Relaxed structures from a DFT study of these cases:
- a top Si atom (originally bonded to 3 N and 1 F) carrying 1 acac (the surface has 1 F fewer) on β-Si3N4(0001) with 6.0 F and 6.0 NH per nm²
- the reaction Si* + F* + Sn(acac)2(g) → Si(acac)* + SnF(acac)(g) at a top Si atom (originally bonded to 3 N and 1 F) on β-Si3N4(0001) with 6.0 F and 6.0 NH per nm²
- the reaction Si* + F* + Hacac(g) → Si(acac)* + HF(g) at a top Si atom (originally bonded to 3 N and 1 F) on β-Si3N4(0001) with 6.0 F and 6.0 NH per nm²

They can include metastable forms and reference structures, such as a clean host or a free molecule. Learned potentials proposed many of the starting structures, and made any amorphous part.

A slab (C5F8H34N60O2Si45), relaxed in r2SCAN+rVV10 with the first 60 atoms held:
154
Lattice="13.1581 0 0 -6.5791 11.3953 0 0 0 27.5" pbc="T T F"
H 10.907 0.976 6
H 6.859 1.361 6
H 1.971 1.461 6
H 4.328 4.775 6
H 0.28 5.159 6
H 8.55 5.26 6
H -2.251 8.573 6
H 6.859 8.958 6
H 1.971 9.058 6
H 4.546 1.866 6.36
H -0.657 2.727 6.36
H 9.269 3.005 6.359
H -2.033 5.664 6.36
H 5.922 6.525 6.36
H 2.689 6.803 6.359
H 4.546 9.463 6.36
H -0.657 10.323 6.36
H -3.89 10.602 6.359
N 8.772 0 7.197
Si 10.487 0.212 7.197
Si 7.731 1.379 7.197
Si 1.52 2.207 7.197
N -0.203 2.392 7.197
N 4.609 2.426 7.197
N 8.752 2.779 7.197
N 2.193 3.798 7.197
Si 3.908 4.011 7.197
Si 1.152 5.177 7.197
Si 8.099 6.006 7.197
N -1.97 6.225 7.197
N 6.376 6.191 7.197
N 2.173 6.577 7.197
N -4.386 7.597 7.197
Si -2.672 7.809 7.197
Si 7.731 8.975 7.197
Si 1.52 9.804 7.197
N -0.203 9.989 7.197
N 4.609 10.023 7.197
N -4.406 10.375 7.197
N 4.386 0 8.649
N 10.985 1.02 8.649
N 1.97 1.372 8.649
N 6.783 1.406 8.649
Si 5.059 1.591 8.649
Si -1.152 2.42 8.649
Si 9.251 3.586 8.649
N -2.193 3.799 8.649
N 4.406 4.818 8.649
N 0.203 5.205 8.649
N 8.549 5.171 8.649
Si -1.52 5.389 8.649
Si 5.427 6.218 8.649
Si 2.672 7.384 8.649
N 4.386 7.597 8.649
N -2.173 8.617 8.649
N 1.97 8.969 8.649
N 6.782 9.003 8.649
Si 5.059 9.188 8.649
Si -1.152 10.017 8.649
Si -3.908 11.183 8.649
Si 10.486 0.199 10.091
Si 7.737 1.385 10.094
Si 1.51 2.207 10.097
N -0.218 2.386 10.101
N 4.624 2.419 10.099
N 8.756 2.792 10.101
N 2.194 3.796 10.111
Si 3.912 3.999 10.093
Si 1.163 5.183 10.09
Si 8.088 6.012 10.091
N -1.959 6.214 10.101
N 6.359 6.186 10.106
N 2.179 6.593 10.106
N -4.386 7.599 10.106
Si -2.668 7.801 10.095
Si 7.739 8.986 10.094
Si 1.505 9.807 10.094
N -0.219 9.983 10.101
N 4.62 10.01 10.106
N -4.406 10.394 10.1
N 2.192 11.394 10.105
N 10.951 1.024 11.536
N 6.795 1.384 11.541
N 4.375 4.818 11.544
N 0.217 5.171 11.535
N 8.571 5.197 11.534
N -2.196 8.616 11.543
N 1.977 8.996 11.547
N 6.799 8.98 11.544
N 4.386 0.003 11.63
N 1.975 1.39 11.552
Si 5.076 1.586 11.563
Si -1.17 2.405 11.558
Si 9.246 3.605 11.562
Si -1.501 5.383 11.561
Si 5.414 6.203 11.573
Si 2.662 7.408 11.572
Si 5.082 9.187 11.574
Si -1.164 10.008 11.57
Si -3.909 11.194 11.568
N -2.193 3.797 11.656
N 4.386 7.599 11.676
N -0.158 2.373 12.939
N 4.597 2.477 12.943
N 8.706 2.747 12.937
N 6.438 6.152 12.947
N -1.973 6.277 12.937
N 2.111 6.544 12.947
N 4.609 10.097 12.947
N -4.423 10.321 12.943
Si 10.459 0.228 12.981
Si 7.73 1.366 12.987
Si 1.528 2.218 12.989
Si 3.89 4.01 12.985
Si 1.152 5.153 12.975
Si 8.125 6.016 12.98
Si -2.683 7.812 12.986
Si 7.748 8.954 12.984
Si 1.518 9.826 12.989
N -0.163 9.989 12.956
N 8.767 0.005 13.14
N -4.38 7.59 13.136
N 2.189 3.797 13.151
H 4.491 1.864 13.748
H -0.635 2.662 13.783
H 9.118 3.058 13.808
H -1.952 5.752 13.802
H 5.974 6.404 13.81
H 2.556 6.826 13.811
H 4.62 9.566 13.809
H -0.651 10.355 13.776
H -3.849 10.555 13.753
F 10.932 1.062 14.262
O 2.061 1.348 14.297
F 6.815 1.391 14.287
F 4.344 4.855 14.262
F 0.195 5.135 14.258
F 8.618 5.192 14.256
F -2.209 8.589 14.287
F 6.784 8.936 14.257
F 2.026 9.004 14.261
O -2.209 11.357 14.76
C 2.076 1.575 15.609
H 0.863 3.327 15.696
C 4.226 0.333 15.927
H -0.006 1.806 15.933
C 0.923 2.339 16.161
C 3.079 1.092 16.389
H -0.566 10.728 16.541
C 5.283 0.024 16.954
H 5.789 0.952 17.237
H 1.006 2.462 17.238
H 3.019 1.309 17.447
H -1.74 11.004 17.86

A slab (C5F8H34N60O2Si45), relaxed in r2SCAN+rVV10 with the first 60 atoms held:
154
Lattice="13.1581 0 0 -6.5791 11.3953 0 0 0 27.5" pbc="T T F"
H 10.907 0.976 6
H 6.859 1.361 6
H 1.971 1.461 6
H 4.328 4.775 6
H 0.28 5.159 6
H 8.55 5.26 6
H -2.251 8.573 6
H 6.859 8.958 6
H 1.971 9.058 6
H 4.546 1.866 6.36
H -0.657 2.727 6.36
H 9.269 3.005 6.359
H -2.033 5.664 6.36
H 5.922 6.525 6.36
H 2.689 6.803 6.359
H 4.546 9.463 6.36
H -0.657 10.323 6.36
H -3.89 10.602 6.359
N 8.772 0 7.197
Si 10.487 0.212 7.197
Si 7.731 1.379 7.197
Si 1.52 2.207 7.197
N -0.203 2.392 7.197
N 4.609 2.426 7.197
N 8.752 2.779 7.197
N 2.193 3.798 7.197
Si 3.908 4.011 7.197
Si 1.152 5.177 7.197
Si 8.099 6.006 7.197
N -1.97 6.225 7.197
N 6.376 6.191 7.197
N 2.173 6.577 7.197
N -4.386 7.597 7.197
Si -2.672 7.809 7.197
Si 7.731 8.975 7.197
Si 1.52 9.804 7.197
N -0.203 9.989 7.197
N 4.609 10.023 7.197
N -4.406 10.375 7.197
N 4.386 0 8.649
N 10.985 1.02 8.649
N 1.97 1.372 8.649
N 6.783 1.406 8.649
Si 5.059 1.591 8.649
Si -1.152 2.42 8.649
Si 9.251 3.586 8.649
N -2.193 3.799 8.649
N 4.406 4.818 8.649
N 0.203 5.205 8.649
N 8.549 5.171 8.649
Si -1.52 5.389 8.649
Si 5.427 6.218 8.649
Si 2.672 7.384 8.649
N 4.386 7.597 8.649
N -2.173 8.617 8.649
N 1.97 8.969 8.649
N 6.782 9.003 8.649
Si 5.059 9.188 8.649
Si -1.152 10.017 8.649
Si -3.908 11.183 8.649
N 8.772 -0.001 10.103
Si 10.488 0.204 10.092
Si 7.739 1.384 10.091
Si 1.509 2.206 10.104
N -0.218 2.384 10.104
N 4.622 2.418 10.106
N 8.753 2.792 10.102
N 2.192 3.795 10.107
Si 3.906 4.003 10.091
Si 1.159 5.181 10.092
Si 8.089 6.008 10.092
N -1.959 6.213 10.104
N 6.361 6.181 10.103
N 2.177 6.59 10.1
N -4.384 7.596 10.104
Si -2.668 7.798 10.092
Si 7.741 8.982 10.089
Si 1.51 9.807 10.091
N -0.219 9.985 10.105
N 4.621 10.014 10.102
N -4.402 10.392 10.103
N 10.946 1.028 11.535
N 6.796 1.367 11.539
N 4.353 4.842 11.531
N 0.216 5.171 11.537
N 8.571 5.189 11.535
N -2.209 8.623 11.537
N 1.999 8.993 11.533
N 6.79 8.955 11.528
N 1.999 1.402 11.557
Si 5.079 1.594 11.571
Si -1.159 2.404 11.574
Si 9.248 3.598 11.567
Si -1.502 5.384 11.57
Si 5.415 6.206 11.566
Si 2.673 7.399 11.561
Si 5.078 9.186 11.565
Si -1.163 10.002 11.571
Si -3.914 11.201 11.571
N 4.389 0.003 11.677
N -2.193 3.797 11.666
N 4.39 7.6 11.666
N -0.148 2.348 12.943
N 4.643 2.531 12.94
N 8.697 2.738 12.944
N 6.435 6.144 12.942
N -1.973 6.293 12.943
N 2.131 6.536 12.932
N -0.138 9.94 12.944
N 4.618 10.095 12.943
N -4.463 10.307 12.921
Si 10.471 0.228 12.982
Si 7.739 1.344 12.975
Si 1.533 2.209 13.021
Si 3.878 4.041 12.979
Si 1.151 5.156 12.981
Si 8.122 6.002 12.981
Si -2.699 7.821 12.978
Si 7.724 8.928 12.969
Si 1.55 9.808 12.978
N 8.769 7.581 13.135
N 2.197 11.387 13.134
N 2.189 3.796 13.154
H 4.9 2.118 13.825
H -0.579 2.551 13.84
H 9.178 2.991 13.799
H -1.937 5.769 13.809
H 5.968 6.386 13.807
H 2.558 6.832 13.801
H 4.655 9.574 13.81
H -0.609 10.128 13.819
H -4.09 10.643 13.798
F 10.918 1.066 14.258
O 2.055 1.29 14.299
F 6.778 1.329 14.257
F 4.348 4.873 14.259
F 0.206 5.228 14.255
F 8.611 5.183 14.259
F -2.24 8.661 14.258
F 6.774 8.922 14.252
F 2.042 8.988 14.255
H 4.392 0.351 14.713
C 2.737 1.52 15.43
C 3.849 0.544 15.64
O 0.183 2.911 15.697
H -3.156 10.982 15.962
C 2.41 2.464 16.338
H 4.544 0.877 16.409
C 1.16 3.221 16.366
H 1.887 5.109 17.053
H 3.092 2.601 17.168
C 1.111 4.386 17.319
H 0.134 4.861 17.278
H 1.324 4.055 18.338
